Relaxed crystal structures

SrCuScS3 (Cmcm), relaxed in HSEsol:
{"group": "Cmcm", "cell": {"a": 3.794, "b": 12.746, "c": 9.636}, "sites": [["Sr", "4c", 0, 0.2516, 0.25], ["Cu", "4c", 0, 0.529, 0.25], ["Sc", "4a", 0, 0, 0], ["S", "4c", 0, 0.9265, 0.25], ["S", "8f", 0, 0.3672, 0.5568]]}

SrLuCuS3 (Cmcm), relaxed in HSEsol:
{"group": "Cmcm", "cell": {"a": 3.866, "b": 12.825, "c": 9.932}, "sites": [["Sr", "4c", 0, 0.2512, 0.25], ["Cu", "4c", 0, 0.5278, 0.25], ["Lu", "4a", 0, 0, 0], ["S", "4c", 0, 0.9241, 0.25], ["S", "8f", 0, 0.3643, 0.5642]]}

LaCuMgS3 (Cmcm), relaxed in HSEsol:
{"group": "Cmcm", "cell": {"a": 3.869, "b": 12.402, "c": 9.355}, "sites": [["La", "4c", 0, 0.2491, 0.25], ["Cu", "4c", 0, 0.5233, 0.25], ["Mg", "4a", 0, 0, 0], ["S", "4c", 0, 0.9219, 0.25], ["S", "8f", 0, 0.3585, 0.5592]]}

AcCuMgS3 (Cmcm), relaxed in HSEsol:
{"group": "Cmcm", "cell": {"a": 3.95, "b": 12.626, "c": 9.446}, "sites": [["Ac", "4c", 0, 0.2508, 0.25], ["Cu", "4c", 0, 0.5253, 0.25], ["Mg", "4a", 0, 0, 0], ["S", "4c", 0, 0.9285, 0.25], ["S", "8f", 0, 0.3617, 0.5566]]}

NaCuHfS3 (Cmcm), relaxed in HSEsol:
{"group": "Cmcm", "cell": {"a": 3.655, "b": 12.872, "c": 9.639}, "sites": [["Na", "4c", 0, 0.2509, 0.25], ["Cu", "4c", 0, 0.5329, 0.25], ["Hf", "4a", 0, 0, 0], ["S", "4c", 0, 0.9242, 0.25], ["S", "8f", 0, 0.3692, 0.555]]}

LaCu(CN2)S (Cmcm), relaxed in HSEsol:
{"group": "Cmcm", "cell": {"a": 3.808, "b": 11.498, "c": 10.362}, "sites": [["La", "4c", 0, 0.6154, 0.25], ["Cu", "4c", 0, 0.8924, 0.25], ["C", "4a", 0, 0, 0], ["S", "4c", 0, 0.2981, 0.25], ["N", "8f", 0, 0.0329, 0.1118]]}

CaLuCuS3 (Cmcm), relaxed in HSEsol:
{"group": "Cmcm", "cell": {"a": 3.781, "b": 12.432, "c": 9.938}, "sites": [["Ca", "4c", 0, 0.2463, 0.25], ["Cu", "4c", 0, 0.5235, 0.25], ["Lu", "4a", 0, 0, 0], ["S", "4c", 0, 0.9143, 0.25], ["S", "8f", 0, 0.3604, 0.5701]]}

CaLuCuS3 (P21/m), relaxed in HSEsol:
{"group": "P2_1/m", "cell": {"a": 10.105, "b": 3.781, "c": 7.83, "beta": 126.21}, "sites": [["Ca", "2e", 0.7624, 0.25, 0.4496], ["Lu", "2e", 0.8304, 0.25, 0.0029], ["Cu", "2e", 0.5851, 0.75, -0.0004], ["S", "2e", 0.8388, 0.75, 0.7693], ["S", "2e", 0.8643, 0.75, 0.2655], ["S", "2e", 0.5083, 0.25, 0.7807]]}

CaLuCuS3 (R3m), relaxed in HSEsol:
{"group": "R3m", "cell": {"a": 3.879, "c": 28.006}, "sites": [["Ca", "3a", 0, 0, 0.39], ["Lu", "3a", 0, 0, 0.1798], ["Cu", "3a", 0, 0, 0.6425], ["S", "3a", 0, 0, 0.0017], ["S", "3a", 0, 0, 0.7886], ["S", "3a", 0, 0, 0.5598]]}

AcCuMgS3 (P21/m), relaxed in HSEsol:
{"group": "P2_1/m", "cell": {"a": 9.901, "b": 3.913, "c": 7.787, "beta": 124.73}, "sites": [["Ac", "2e", 0.7566, 0.25, 0.4541], ["Mg", "2e", 0.8491, 0.25, 0.0126], ["Cu", "2e", 0.5885, 0.75, 0.0026], ["S", "2e", 0.8412, 0.75, 0.7845], ["S", "2e", 0.8665, 0.75, 0.262], ["S", "2e", 0.5274, 0.25, 0.7989]]}

AcCuMgS3 (Cmcm), relaxed in HSEsol:
{"group": "Cmcm", "cell": {"a": 4.298, "b": 13.52, "c": 8.534}, "sites": [["Ac", "4c", 0, 0.2452, 0.25], ["Mg", "4c", 0, 0.5174, 0.25], ["Cu", "4a", 0, 0, 0], ["S", "4c", 0, 0.9318, 0.25], ["S", "8f", 0, 0.3547, 0.5532]]}
